Relaxed point defects in MgHg4S5 (I-4m2)

Each is one defect in a periodic cell, named by the atoms that it adds and removes. Nearby atoms may have rearranged, and its site needn't be the most stable one. Unless it was free, the lattice is the bulk crystal's, which may come from another functional.

S in place of one Mg atom (Hg36Mg8S46, charge -2), relaxed in r2SCAN+rVV10:
90
Lattice="12.4305 0 0 0 12.4305 0 6.2153 6.2153 14.5235" pbc="T T T"
Mg 4.126 4.118 0.003
S 12.138 1.643 0.312
S 12.418 6.239 1.145
S 12.449 10.49 1.076
S 4.176 2.023 1.275
S 8.379 2.057 1.3
S 4.138 6.19 1.29
S 8.277 6.211 1.275
S 4.16 10.304 1.291
S 8.276 10.331 1.276
S 12.474 2.726 2.05
Hg 10.515 10.234 2.546
Hg 1.919 10.184 2.589
Hg 6.283 2.06 2.74
Hg 1.974 6.108 2.711
Hg 10.426 6.196 2.696
Hg 6.212 6.195 2.782
Hg 6.219 10.336 2.773
Hg 2.268 1.898 2.942
Hg 10.192 2.045 3.139
S 2.075 8.219 4.23
S 10.359 8.281 4.224
S 6.206 4.118 4.278
S 2.158 4.169 4.348
S 6.22 8.266 4.282
S 2.134 12.216 4.284
S 10.325 12.256 4.258
S 6.231 12.419 4.26
S 10.252 4.287 4.391
Hg 12.442 4.189 5.692
Hg 4.117 8.271 5.735
Hg 8.326 8.275 5.733
Hg 12.435 8.293 5.718
Hg 12.443 12.416 5.664
Hg 4.186 12.378 5.789
Hg 8.282 12.355 5.786
Hg 4.185 4.215 5.863
Hg 8.185 4.215 5.893
S 12.406 14.489 7.145
S 12.42 6.232 7.244
S 12.41 10.352 7.227
S 4.16 14.478 7.232
S 8.288 14.469 7.222
S 4.193 6.266 7.333
S 8.241 6.279 7.336
S 4.169 10.311 7.281
S 8.268 10.31 7.288
Hg 14.484 6.215 8.749
Hg 14.481 10.321 8.717
Hg 6.224 14.496 8.748
Hg 10.377 14.457 8.699
Hg 14.458 14.473 8.65
Hg 10.368 6.23 8.764
Hg 6.215 10.248 8.827
Hg 10.369 10.291 8.762
Hg 6.211 6.238 8.939
S 14.501 8.284 10.231
S 6.22 12.406 10.202
S 10.376 12.403 10.207
S 14.467 12.425 10.17
S 6.287 16.509 10.249
S 10.415 16.529 10.171
S 14.495 16.519 10.151
S 10.297 8.267 10.288
S 6.217 8.293 10.388
Hg 12.421 8.244 11.693
Hg 8.292 12.42 11.702
Hg 12.443 12.381 11.731
Hg 16.551 12.475 11.664
Hg 12.478 16.579 11.706
Hg 16.574 16.635 11.68
Hg 8.428 16.654 11.77
Hg 16.51 8.174 11.892
Hg 8.282 8.111 11.98
S 16.497 10.421 13.131
S 16.586 6.102 13.21
S 12.444 6.194 13.234
S 12.422 10.315 13.238
S 8.305 10.367 13.206
S 8.309 14.477 13.183
S 12.428 14.479 13.194
S 16.558 14.505 13.175
S 8.229 6.083 13.342
Mg 18.592 10.253 14.411
Mg 14.51 10.347 14.516
Mg 10.357 14.467 14.497
Mg 14.505 14.492 14.481
Mg 6.215 14.58 14.456
Mg 10.336 18.577 14.483
Mg 14.56 18.619 14.488

S in place of one Mg atom (Hg36Mg8S46, charge +1, atomic moments summing to 0.7 μB), relaxed in r2SCAN+rVV10:
90
Lattice="12.4305 0 0 0 12.4305 0 6.2153 6.2153 14.5235" pbc="T T T"
Mg 8.236 4.177 0.001
Mg 0.022 8.175 0.006
Mg 4.137 8.277 0.002
Mg 8.248 8.323 0.027
Mg 4.227 12.391 0.001
Mg 8.243 12.46 0.145
S 12.139 2.048 1.205
S 4.105 2.072 1.247
S 8.22 2.131 1.334
S 12.416 6.102 1.291
S 4.144 6.209 1.29
S 8.267 6.239 1.289
S 12.458 10.2 1.285
S 4.185 10.337 1.304
S 8.315 10.37 1.344
Hg 2.054 10.296 2.696
Hg 10.47 10.257 2.747
Hg 6.135 2.121 2.819
Hg 6.204 6.235 2.795
Hg 2.071 6.256 2.753
Hg 10.338 6.251 2.763
Hg 6.225 10.37 2.822
Hg 10.093 2.029 3.034
Hg 2.387 1.974 3.051
S 2.01 4.139 4.238
S 6.185 4.175 4.302
S 10.349 4.176 4.288
S 10.344 8.246 4.32
S 2.084 8.264 4.289
S 6.224 8.292 4.294
S 2.054 12.314 4.31
S 10.354 12.332 4.292
S 6.178 12.461 4.285
Hg 4.084 4.148 5.757
Hg 12.403 4.121 5.799
Hg 8.265 4.167 5.784
Hg 4.149 8.296 5.758
Hg 8.276 8.26 5.796
Hg 12.441 8.254 5.755
Hg 4.144 12.392 5.837
Hg 8.252 12.4 5.763
Hg 12.403 12.452 5.807
S 12.432 10.336 7.233
S 8.299 14.492 7.231
S 4.138 6.21 7.252
S 8.294 6.204 7.293
S 12.436 6.195 7.263
S 4.147 10.327 7.303
S 8.289 10.348 7.26
S 4.123 14.514 7.263
S 12.437 14.499 7.285
Hg 6.185 6.249 8.732
Hg 14.505 6.231 8.727
Hg 10.372 10.376 8.727
Hg 14.466 10.385 8.742
Hg 6.232 14.53 8.708
Hg 10.373 6.21 8.77
Hg 6.242 10.382 8.766
Hg 10.335 14.491 8.758
Hg 14.501 14.563 8.786
S 6.328 8.29 10.249
S 10.404 8.302 10.204
S 14.47 8.291 10.231
S 10.364 12.42 10.233
S 6.197 12.465 10.232
S 14.478 12.455 10.23
S 6.334 16.601 10.234
S 10.398 16.556 10.228
S 14.531 16.634 10.301
Hg 16.621 8.541 11.483
Hg 16.692 16.282 11.536
Hg 8.288 12.416 11.7
Hg 12.422 12.43 11.738
Hg 16.551 12.492 11.699
Hg 8.419 8.163 11.797
Hg 12.409 8.296 11.76
Hg 8.387 16.575 11.82
Hg 12.413 16.56 11.765
S 8.418 6.169 13.246
S 12.513 6.219 13.234
S 8.26 10.326 13.181
S 12.388 10.366 13.238
S 16.495 10.41 13.188
S 8.292 14.452 13.225
S 12.422 14.494 13.238
S 16.55 6.472 13.287
S 16.558 14.513 13.286
Mg 6.167 10.372 14.375
S 18.194 6.623 14.513
Mg 10.303 10.381 14.503

S in place of one Mg atom (Hg36Mg8S46, charge -1, atomic moments summing to 0.7 μB), loosely relaxed in r2SCAN+rVV10:
90
Lattice="12.4305 0 0 0 12.4305 0 6.2153 6.2153 14.5235" pbc="T T T"
S 12.407 1.436 0.267
S 12.439 10.456 1.092
S 12.424 6.21 1.161
S 4.114 2.049 1.278
S 8.316 2.06 1.283
S 4.148 6.202 1.279
S 8.272 6.21 1.277
S 4.148 10.323 1.295
S 8.274 10.332 1.291
S 12.438 2.631 1.932
Hg 1.918 10.177 2.596
Hg 10.507 10.214 2.572
Hg 6.215 2.054 2.739
Hg 2.002 6.176 2.689
Hg 10.409 6.213 2.69
Hg 6.208 6.207 2.791
Hg 6.208 10.348 2.777
Hg 2.348 1.958 3.101
Hg 10.078 2.021 3.118
S 2.077 8.227 4.247
S 10.357 8.263 4.24
S 6.215 4.118 4.265
S 2.128 4.189 4.317
S 10.301 4.23 4.333
S 6.217 8.275 4.28
S 2.104 12.228 4.285
S 10.336 12.263 4.261
S 6.221 12.429 4.266
Hg 12.438 4.133 5.732
Hg 4.13 8.269 5.746
Hg 8.311 8.27 5.741
Hg 12.432 8.283 5.729
Hg 12.429 12.441 5.704
Hg 4.197 4.188 5.837
Hg 8.223 4.188 5.85
Hg 4.175 12.374 5.794
Hg 8.283 12.365 5.784
S 12.425 6.208 7.23
S 12.419 10.351 7.218
S 4.141 14.479 7.236
S 8.284 14.474 7.232
S 12.431 14.484 7.216
S 4.168 6.24 7.306
S 8.254 6.247 7.306
S 4.16 10.314 7.278
S 8.269 10.316 7.276
Hg 10.372 6.195 8.746
Hg 14.477 6.189 8.745
Hg 10.371 10.333 8.737
Hg 14.479 10.359 8.717
Hg 6.211 14.501 8.747
Hg 10.357 14.482 8.729
Hg 14.494 14.497 8.736
Hg 6.216 10.282 8.81
Hg 6.208 6.243 8.875
S 10.358 8.274 10.217
S 14.474 8.287 10.195
S 6.218 12.416 10.214
S 10.37 12.411 10.215
S 14.499 12.418 10.216
S 6.241 16.536 10.242
S 10.384 16.544 10.211
S 14.533 16.553 10.224
S 6.212 8.291 10.342
Hg 12.426 8.245 11.708
Hg 8.289 12.43 11.714
Hg 12.437 12.391 11.725
Hg 16.583 12.441 11.719
Hg 12.463 16.574 11.709
Hg 8.348 8.158 11.819
Hg 16.481 8.184 11.781
Hg 8.337 16.626 11.768
Hg 16.615 16.647 11.781
S 12.423 6.199 13.234
S 12.424 10.321 13.228
S 8.311 10.35 13.185
S 16.534 10.356 13.18
S 8.301 14.484 13.198
S 12.426 14.482 13.196
S 16.554 14.498 13.2
S 8.263 6.159 13.269
S 16.57 6.196 13.26
Mg 6.205 10.251 14.421
Mg 10.344 10.351 14.511
Mg 14.504 10.358 14.51
Mg 6.213 14.549 14.481
Mg 10.361 14.488 14.498
Mg 14.49 14.497 14.495
Mg 10.327 18.598 14.5
Mg 14.514 18.611 14.504

S in place of one Hg atom (Hg35Mg9S46, charge +2), loosely relaxed in r2SCAN+rVV10:
90
Lattice="12.4305 0 0 0 12.4305 0 6.2153 6.2153 14.5235" pbc="T T T"
Mg 8.286 4.108 0.02
Mg 8.326 8.32 0.04
Mg 8.32 12.411 0.008
S 4.199 2.066 1.242
S 8.318 2.034 1.343
S 12.488 2.044 1.282
S 4.168 6.205 1.258
S 8.281 6.208 1.281
S 12.418 6.209 1.301
S 4.173 10.352 1.282
S 12.471 10.368 1.304
S 8.384 10.385 1.378
Hg 10.441 2.339 2.653
Hg 2.108 6.257 2.72
Hg 6.234 10.336 2.748
Hg 2.166 2.012 2.76
Hg 6.203 2.07 2.798
Hg 6.215 6.226 2.772
Hg 10.325 6.281 2.758
Hg 10.481 10.217 2.817
Hg 2.133 10.386 2.808
S 2.14 4.13 4.21
S 2.101 12.445 4.238
S 6.186 4.146 4.257
S 10.31 4.177 4.323
S 2.051 8.277 4.271
S 6.193 8.286 4.262
S 6.268 12.413 4.258
S 10.386 8.256 4.375
S 10.428 12.519 4.492
Hg 12.497 4.472 5.484
Hg 4.124 8.314 5.738
Hg 8.23 8.302 5.729
Hg 4.133 12.355 5.679
S 12.094 12.55 5.688
Hg 4.142 4.24 5.791
Hg 8.18 4.276 5.768
Hg 12.508 8.336 5.867
Hg 8.054 12.413 6.006
S 12.115 14.127 6.826
S 4.135 14.492 7.15
S 8.232 14.583 7.239
S 12.465 6.17 7.291
S 4.188 6.263 7.261
S 8.273 6.268 7.277
S 8.263 10.313 7.312
S 4.131 10.366 7.251
S 12.304 10.359 7.302
Hg 14.432 10.384 8.638
Hg 10.34 6.191 8.716
Hg 6.227 6.222 8.806
Hg 14.587 6.234 8.759
Hg 6.143 10.351 8.799
Hg 6.132 14.532 8.751
Hg 10.279 10.247 8.863
Hg 10.009 14.347 8.954
Hg 14.905 14.43 8.971
S 14.496 8.328 10.177
S 6.219 12.453 10.225
S 10.411 16.52 10.169
S 6.215 16.573 10.246
S 14.476 16.563 10.194
S 10.37 8.183 10.289
S 6.222 8.293 10.258
S 10.423 12.343 10.314
S 14.508 12.367 10.262
Hg 12.483 8.261 11.726
Hg 16.545 8.313 11.689
Hg 8.34 16.577 11.689
Hg 12.424 16.562 11.741
Hg 16.556 16.594 11.736
Hg 8.281 8.253 11.758
Hg 8.269 12.422 11.759
Hg 16.62 12.391 11.793
Hg 12.509 12.465 11.856
S 8.301 6.176 13.227
S 12.473 6.194 13.225
S 16.569 6.239 13.192
S 8.294 10.342 13.219
S 12.457 10.327 13.222
S 8.292 14.514 13.209
S 16.576 14.511 13.213
S 16.575 10.328 13.257
S 12.463 14.539 13.277
Mg 6.236 10.354 14.518
Mg 10.373 10.351 14.492
Mg 6.222 14.503 14.514
Mg 10.353 14.502 14.514
Mg 6.207 18.624 14.483
Mg 10.386 18.629 14.5

S in place of one Hg atom (Hg35Mg9S46, charge +1, atomic moments summing to 0.7 μB), loosely relaxed in r2SCAN+rVV10:
90
Lattice="12.4305 0 0 0 12.4305 0 6.2153 6.2153 14.5235" pbc="T T T"
Mg 0.039 4.153 0.014
Mg 8.316 8.337 0.021
Mg 0.022 12.431 0.006
Mg 8.304 12.423 0.012
S 4.157 2.046 1.272
S 8.247 2.085 1.271
S 12.529 2.074 1.306
S 4.18 6.194 1.27
S 8.285 6.245 1.274
S 12.425 6.24 1.289
S 4.173 10.331 1.285
S 12.493 10.384 1.334
S 8.368 10.395 1.373
Hg 10.4 2.417 2.534
Hg 2.101 6.186 2.728
Hg 6.193 2.117 2.809
Hg 6.231 6.199 2.792
Hg 10.339 6.474 2.752
Hg 6.232 10.329 2.774
Hg 10.476 10.325 2.824
Hg 2.19 1.805 2.873
Hg 2.178 10.35 2.863
S 2.13 4.062 4.179
S 10.269 4.306 4.19
S 6.174 4.151 4.305
S 2.084 8.205 4.272
S 6.228 8.278 4.279
S 6.193 12.427 4.253
S 10.1 12.779 4.32
S 10.431 8.382 4.41
S 1.972 12.315 4.395
Hg 12.452 4.317 5.441
S 11.71 12.783 5.586
Hg 4.073 12.288 5.706
Hg 4.08 4.219 5.802
Hg 8.265 4.175 5.751
Hg 4.131 8.32 5.751
Hg 8.255 8.343 5.766
Hg 12.568 8.265 5.94
Hg 7.946 12.341 6.023
S 11.923 14.354 6.789
S 8.294 6.235 7.239
S 12.624 10.412 7.19
S 4.083 14.463 7.16
S 12.446 6.077 7.255
S 4.186 6.242 7.276
S 4.28 10.328 7.307
S 8.163 14.545 7.257
S 8.418 10.326 7.368
Hg 10.349 6.219 8.721
Hg 14.54 6.2 8.721
Hg 10.692 10.229 8.689
Hg 14.582 10.219 8.71
Hg 6.265 6.207 8.769
Hg 6.324 10.353 8.845
Hg 6.081 14.555 8.754
Hg 10.057 14.353 8.903
Hg 14.872 14.38 9.008
S 10.384 8.238 10.249
S 10.385 12.305 10.242
S 6.206 12.472 10.243
S 10.37 16.522 10.166
S 14.469 16.533 10.207
S 14.535 8.212 10.272
S 6.248 8.263 10.273
S 14.511 12.303 10.279
S 6.198 16.581 10.265
Hg 12.454 8.262 11.748
Hg 16.608 8.286 11.743
Hg 8.283 12.424 11.729
Hg 8.32 16.573 11.71
Hg 12.385 16.553 11.719
Hg 16.538 16.611 11.75
Hg 8.321 8.275 11.759
Hg 16.604 12.403 11.807
Hg 12.429 12.476 11.767
S 8.312 6.187 13.229
S 12.461 6.173 13.224
S 8.302 10.36 13.22
S 12.429 10.352 13.203
S 8.307 14.503 13.211
S 12.459 14.521 13.248
S 16.589 14.522 13.23
S 16.59 6.217 13.255
S 16.593 10.334 13.271
Mg 10.37 10.337 14.512
Mg 14.485 10.38 14.504
Mg 6.241 14.534 14.522
Mg 10.37 14.481 14.515
Mg 10.389 18.617 14.514

Mg in place of one S atom (Hg36Mg10S44, charge +2), loosely relaxed in r2SCAN+rVV10:
90
Lattice="12.4305 0 0 0 12.4305 0 6.2153 6.2153 14.5235" pbc="T T T"
Mg 0.01 0.01 0.003
Mg 0.006 8.284 0.013
Mg 4.117 8.28 0.037
Mg 8.303 8.286 0.03
S 8.252 2.072 1.217
S 4.166 2.065 1.265
S 12.517 2.071 1.302
S 4.085 6.198 1.306
S 8.301 6.202 1.32
S 12.43 6.199 1.311
S 4.092 10.36 1.308
S 8.303 10.37 1.321
S 12.433 10.368 1.313
Hg 10.362 2.112 2.556
Hg 6.233 2.08 2.748
Hg 6.171 6.251 2.73
Hg 6.176 10.363 2.737
Hg 2.18 2.075 2.831
Hg 10.375 6.357 2.773
Hg 10.377 10.251 2.776
Hg 2.035 6.201 2.86
Hg 2.04 10.37 2.86
S 6.151 4.151 4.227
S 6.166 12.445 4.241
S 2.001 4.122 4.339
S 10.391 4.092 4.332
S 2.126 8.284 4.323
S 6.237 8.298 4.257
S 2.023 12.45 4.332
S 10.388 12.511 4.324
S 10.34 8.298 4.394
Hg 8.159 4.498 5.633
Hg 4.093 4.257 5.737
Hg 8.175 12.089 5.657
Hg 4.107 12.318 5.748
Mg 10.184 14.516 5.673
Hg 4.22 8.279 5.802
Hg 8.19 8.281 5.848
Hg 12.491 8.272 5.772
Hg 12.647 3.44 6.125
Hg 12.626 13.076 6.083
S 12.477 5.959 7.054
S 12.473 10.592 7.056
S 8.293 14.505 7.139
S 4.145 14.504 7.169
S 4.178 6.222 7.304
S 4.177 10.342 7.3
S 8.332 6.246 7.368
S 8.329 10.318 7.369
Hg 14.419 6.276 8.64
Hg 14.422 10.301 8.639
Hg 10.573 6.244 8.664
Hg 10.564 10.332 8.669
Hg 6.216 6.2 8.82
Hg 6.211 10.371 8.821
Hg 6.047 14.506 8.816
Hg 9.854 14.51 9.102
Hg 14.942 14.498 9.064
S 10.424 8.285 10.172
S 14.488 8.286 10.19
S 10.404 12.386 10.24
S 14.524 12.361 10.234
S 14.516 16.637 10.232
S 6.239 8.286 10.261
S 6.279 12.455 10.265
S 6.268 16.55 10.27
S 10.389 16.629 10.25
Hg 8.357 8.282 11.673
Hg 16.563 8.285 11.688
Hg 12.452 8.279 11.75
Hg 8.348 12.392 11.806
Hg 16.625 12.402 11.773
Hg 12.474 12.483 11.763
Hg 12.467 16.511 11.76
Hg 8.33 16.611 11.816
Hg 16.609 16.599 11.776
S 12.429 6.191 13.204
S 16.585 6.24 13.23
S 8.298 6.257 13.236
S 8.301 10.318 13.227
S 16.586 10.332 13.228
S 12.428 10.374 13.2
S 8.288 14.499 13.231
S 16.576 14.5 13.234
S 12.426 14.499 13.29
Mg 6.23 10.343 14.52
Mg 10.371 10.357 14.515
Mg 14.498 10.381 14.486
Mg 10.371 18.632 14.519
Mg 14.499 18.622 14.49

Mg in place of one S atom (Hg36Mg10S44, charge +4), loosely relaxed in r2SCAN+rVV10:
90
Lattice="12.4305 0 0 0 12.4305 0 6.2153 6.2153 14.5235" pbc="T T T"
S 12.557 2.067 1.245
S 4.172 2.066 1.288
S 8.25 2.069 1.258
S 4.179 6.211 1.26
S 8.285 6.212 1.304
S 12.464 6.207 1.315
S 4.183 10.352 1.262
S 8.281 10.357 1.304
S 12.472 10.356 1.313
Hg 10.422 2.081 2.408
Hg 10.36 6.497 2.626
Hg 10.365 10.088 2.618
Hg 2.156 6.278 2.735
Hg 2.163 10.31 2.74
Hg 2.141 2.077 2.782
Hg 6.215 2.089 2.754
Hg 6.201 6.258 2.771
Hg 6.202 10.359 2.78
S 6.155 4.142 4.239
S 2.136 4.154 4.244
S 2.132 12.428 4.248
S 6.162 12.462 4.247
S 10.272 4.079 4.293
S 2.054 8.291 4.291
S 6.229 8.299 4.27
S 10.284 12.5 4.295
S 10.443 8.293 4.386
Hg 12.455 4.68 5.371
Hg 12.461 11.889 5.376
Mg 9.968 14.506 5.506
Hg 4.146 8.285 5.715
Hg 8.272 8.285 5.712
Hg 4.137 4.22 5.823
Hg 7.973 4.499 5.838
Hg 7.988 12.078 5.84
Hg 4.139 12.344 5.823
Hg 12.552 8.281 5.935
S 4.13 14.5 7.213
S 8.304 14.507 7.176
S 12.459 6.164 7.337
S 4.192 6.254 7.263
S 4.192 10.316 7.266
S 12.461 10.403 7.333
S 8.297 6.338 7.382
S 8.299 10.234 7.382
Hg 10.371 6.242 8.818
Hg 14.611 6.248 8.771
Hg 10.372 10.334 8.817
Hg 14.61 10.32 8.773
Hg 6.168 6.252 8.853
Hg 6.17 10.325 8.855
Hg 5.997 14.504 8.906
Hg 14.963 14.498 9.139
Hg 9.835 14.501 9.167
S 6.232 8.287 10.322
S 10.426 8.287 10.28
S 14.506 8.283 10.257
S 6.292 12.43 10.26
S 10.417 12.4 10.283
S 14.547 12.376 10.278
S 6.276 16.578 10.261
S 10.397 16.606 10.285
S 14.535 16.622 10.274
Hg 8.347 8.28 11.731
Hg 12.481 8.282 11.8
Hg 16.563 8.283 11.762
Hg 8.344 12.386 11.83
Hg 16.667 12.401 11.802
Hg 12.496 12.45 11.798
Hg 8.321 16.613 11.832
Hg 12.478 16.551 11.788
Hg 16.647 16.599 11.802
S 12.444 6.2 13.232
S 8.313 10.326 13.249
S 12.445 10.366 13.231
S 8.305 14.5 13.22
S 12.441 14.503 13.238
S 16.591 14.5 13.243
S 8.31 6.242 13.254
S 16.587 6.228 13.262
S 16.591 10.341 13.261
Mg 10.382 6.217 14.52
Mg 10.383 10.345 14.518
Mg 6.24 10.373 14.503
Mg 14.509 10.372 14.503
Mg 6.248 14.496 14.512
Mg 10.368 14.497 14.508
Mg 14.504 14.499 14.509
Mg 6.237 18.622 14.505
Mg 14.507 18.626 14.505

Mg in place of one S atom (Hg36Mg10S44, charge -2), loosely relaxed in r2SCAN+rVV10:
90
Lattice="12.4305 0 0 0 12.4305 0 6.2153 6.2153 14.5235" pbc="T T T"
Mg 4.104 0.021 0.015
Mg 8.297 12.434 0.017
Mg 12.45 0.03 0.056
Mg 12.424 4.133 0.065
S 8.336 2.102 1.25
S 4.182 10.32 1.2
S 4.116 2.096 1.304
S 4.12 6.227 1.287
S 12.458 6.238 1.287
S 8.183 6.256 1.291
S 8.33 10.329 1.252
S 12.418 10.346 1.264
S 12.432 2.076 1.354
Hg 6.266 2.17 2.704
Hg 10.36 6.366 2.679
Hg 6.206 10.253 2.731
Hg 2.08 10.407 2.714
Hg 10.33 10.513 2.84
Hg 10.34 2.048 2.929
Hg 2.062 2.066 2.919
Hg 2.133 6.065 2.867
Hg 6.166 6.205 2.895
S 10.064 4.27 4.117
S 6.649 12.407 4.103
S 2.047 8.291 4.188
S 5.924 4.113 4.328
S 10.353 8.369 4.289
S 2.309 12.359 4.274
S 14.124 4.127 4.384
S 6.164 8.304 4.361
S 10.719 12.469 4.393
Hg 4.609 12.677 5.373
Hg 8.09 4.158 5.693
Hg 3.746 4.078 5.825
Hg 8.297 8.31 5.807
Hg 3.98 8.357 5.81
Hg 12.461 8.487 5.758
Hg 8.696 12.486 5.857
Hg 12.902 13.716 5.947
Hg 11.722 3.882 6.151
S 4.09 6.201 7.247
S 12.387 6.325 7.177
S 4.017 10.49 7.214
S 3.944 14.285 7.235
S 8.075 14.538 7.229
S 8.287 6.22 7.265
S 8.319 10.395 7.298
S 12.685 10.571 7.283
Mg 14.785 12.329 7.78
Hg 10.333 15.237 8.309
Hg 14.357 5.746 8.63
Hg 6.071 10.533 8.629
Hg 6.183 6.202 8.728
Hg 10.475 10.749 8.674
Hg 5.969 14.472 8.735
Hg 10.406 6.424 8.781
Hg 12.979 14.295 8.827
Hg 14.014 9.471 9.004
S 6.23 8.36 10.135
S 10.344 12.804 10.11
S 10.431 8.559 10.19
S 14.643 11.858 10.225
S 14.556 16.249 10.194
S 6.214 16.566 10.226
S 6.288 12.446 10.276
S 10.315 16.868 10.379
S 14.559 7.724 10.508
Hg 12.508 12.494 11.463
Hg 8.325 8.31 11.602
Hg 12.529 16.634 11.637
Hg 8.485 12.303 11.689
Hg 16.619 12.463 11.698
Hg 16.557 16.678 11.716
Hg 16.754 8.365 11.788
Hg 8.247 16.559 11.819
Hg 12.346 8.283 11.879
S 12.427 14.477 13.129
S 8.259 6.309 13.224
S 12.404 10.462 13.187
S 8.263 14.457 13.209
S 16.557 14.501 13.2
S 12.416 6.181 13.299
S 16.606 6.235 13.28
S 8.267 10.338 13.25
S 16.585 10.381 13.291
Mg 10.369 14.47 14.434
Mg 10.357 10.369 14.52
Mg 14.469 10.401 14.504
Mg 14.462 14.49 14.451
Mg 18.63 14.493 14.493

Hg in place of one S atom (Hg73Mg18S89, charge +2), relaxed in r2SCAN+rVV10:
180
Lattice="-12.4305 -12.4305 0 -2.0718 -10.3588 14.5235 -16.5741 8.287 0" pbc="T T T"
Mg -20.722 -8.283 0.014
Mg -16.585 -4.134 0.002
Mg -12.428 -4.147 0.013
Mg -8.286 -4.141 0.005
Mg -16.568 0.005 0.008
Mg -12.442 0.001 0.027
Mg -8.281 -0.001 0.023
Mg -20.711 4.134 -0.001
Mg -12.425 4.143 0.005
Mg -16.583 4.152 0.007
S -16.595 -10.359 1.284
S -12.439 -10.357 1.253
S -24.84 -6.206 1.279
S -20.721 -6.208 1.287
S -16.606 -6.213 1.28
S -12.439 -6.225 1.301
S -8.269 -6.222 1.278
S -24.853 -2.069 1.284
S -20.714 -2.067 1.284
S -16.574 -2.068 1.295
S -12.437 -2.078 1.299
S -8.299 -2.077 1.299
S -4.174 -2.07 1.275
S -20.71 2.071 1.295
S -16.575 2.081 1.293
S -12.438 2.079 1.299
S -8.295 2.074 1.294
S -16.583 6.229 1.301
Hg -10.375 -10.355 2.712
Hg -14.5 -10.348 2.716
Hg -26.906 -6.256 2.736
Hg -14.545 -6.155 2.741
Hg -10.332 -6.17 2.739
Hg -2.113 -2.099 2.743
Hg -18.663 -10.357 2.788
Hg -22.778 -6.221 2.792
Hg -18.667 -6.209 2.797
Hg -6.201 -6.214 2.784
Hg -22.776 -2.069 2.771
Hg -18.651 -2.057 2.782
Hg -14.51 -2.061 2.792
Hg -10.371 -2.07 2.796
Hg -6.233 -2.071 2.793
Hg -18.642 2.078 2.791
Hg -14.512 2.076 2.793
Hg -10.367 2.067 2.791
S -10.313 -12.414 4.249
S -14.559 -8.29 4.249
S -18.649 -12.426 4.279
S -14.546 -12.409 4.255
S -26.944 -8.271 4.29
S -22.792 -8.287 4.277
S -18.654 -8.288 4.279
S -10.319 -8.298 4.253
S -6.209 -8.292 4.273
S -10.371 -4.155 4.289
S -22.782 -4.135 4.27
S -18.653 -4.134 4.271
S -14.497 -4.144 4.292
S -6.224 -4.145 4.274
S -2.067 -4.125 4.286
S -18.644 0.009 4.28
S -14.503 0.006 4.285
S -10.361 -0.003 4.282
Hg -12.437 -7.849 5.448
Hg -12.423 -12.867 5.456
Hg -4.152 -4.185 5.744
Hg -16.587 -4.092 5.747
Hg -16.61 -12.497 5.783
Hg -20.726 -12.431 5.765
Hg -29.008 -8.33 5.782
Hg -24.86 -8.314 5.757
Hg -20.729 -8.283 5.768
Hg -16.62 -8.22 5.789
Hg -8.245 -8.228 5.77
Hg -24.814 -4.203 5.77
Hg -20.711 -4.148 5.767
Hg -12.431 -4.102 5.787
Hg -8.288 -4.122 5.759
Hg -20.708 0.004 5.765
Hg -16.574 0.006 5.765
Hg -12.432 0.005 5.766
S -20.726 -10.357 7.248
S -16.575 -10.357 7.22
S -8.275 -10.357 7.216
S -20.709 -2.07 7.246
S -16.619 -14.535 7.258
S -12.444 -14.506 7.307
S -24.862 -10.361 7.262
Hg -12.436 -10.356 7.262
S -24.852 -6.234 7.258
S -20.728 -6.213 7.253
S -16.62 -6.175 7.256
S -12.444 -6.21 7.304
S -8.277 -6.196 7.259
S -4.147 -6.219 7.263
S -16.579 -2.058 7.265
S -12.437 -2.059 7.272
S -8.3 -2.068 7.255
S -16.578 2.067 7.278
Hg -14.59 -14.546 8.743
Hg -10.313 -14.548 8.748
Hg -18.685 -10.356 8.738
Hg -6.166 -10.354 8.747
Hg -14.591 -6.158 8.739
Hg -10.313 -6.171 8.746
Hg -18.697 -14.504 8.776
Hg -26.926 -10.37 8.753
Hg -22.793 -10.359 8.752
Hg -22.778 -6.22 8.765
Hg -18.695 -6.205 8.778
Hg -6.202 -6.212 8.763
Hg -2.082 -6.224 8.757
Hg -18.646 -2.065 8.755
Hg -14.514 -2.055 8.754
Hg -10.364 -2.059 8.756
Hg -14.938 -10.354 9.087
Hg -9.92 -10.362 9.065
S -18.655 -16.577 10.245
S -14.506 -16.578 10.248
S -26.934 -12.427 10.247
S -22.785 -12.426 10.238
S -18.636 -12.42 10.235
S -26.939 -8.295 10.247
S -22.786 -8.289 10.239
S -18.641 -8.293 10.234
S -6.235 -8.291 10.236
S -22.804 -4.136 10.232
S -18.656 -4.133 10.243
S -14.503 -4.13 10.247
S -10.37 -4.135 10.244
S -18.656 0.001 10.244
S -14.495 -12.48 10.274
S -10.373 -12.477 10.271
S -14.5 -8.228 10.271
S -10.378 -8.243 10.265
Hg -20.726 -16.556 11.737
Hg -16.587 -16.586 11.732
Hg -12.435 -16.585 11.738
Hg -29.01 -12.429 11.727
Hg -24.856 -12.427 11.729
Hg -20.722 -12.418 11.732
Hg -24.854 -8.309 11.728
Hg -20.722 -8.292 11.738
Hg -4.151 -8.291 11.73
Hg -20.728 -4.144 11.736
Hg -16.586 -4.127 11.73
Hg -12.437 -4.125 11.744
Hg -16.62 -12.464 11.79
Hg -8.244 -12.466 11.787
Hg -12.43 -12.422 11.807
Hg -16.628 -8.252 11.792
Hg -12.439 -8.292 11.799
Hg -8.256 -8.254 11.785
S -16.583 -18.651 13.227
S -20.726 -18.622 13.245
S -12.428 -18.648 13.231
S -29.002 -14.495 13.231
S -24.854 -14.494 13.231
S -20.716 -14.49 13.224
S -12.431 -14.516 13.239
S -8.288 -14.531 13.243
S -24.851 -10.362 13.232
S -20.704 -10.356 13.232
S -16.565 -10.357 13.228
S -8.301 -10.359 13.225
S -4.156 -10.359 13.227
S -20.717 -6.215 13.227
S -16.574 -6.185 13.249
S -12.428 -6.201 13.235
S -16.572 -14.528 13.25
S -12.434 -10.355 13.263
Mg -18.647 -18.644 14.521
Mg -14.506 -18.631 14.497
Mg -26.927 -14.495 14.509
Mg -22.784 -14.496 14.52
Mg -26.926 -10.362 14.507
Mg -22.778 -10.355 14.52
Mg -6.225 -10.356 14.513
Mg -18.651 -2.083 14.496
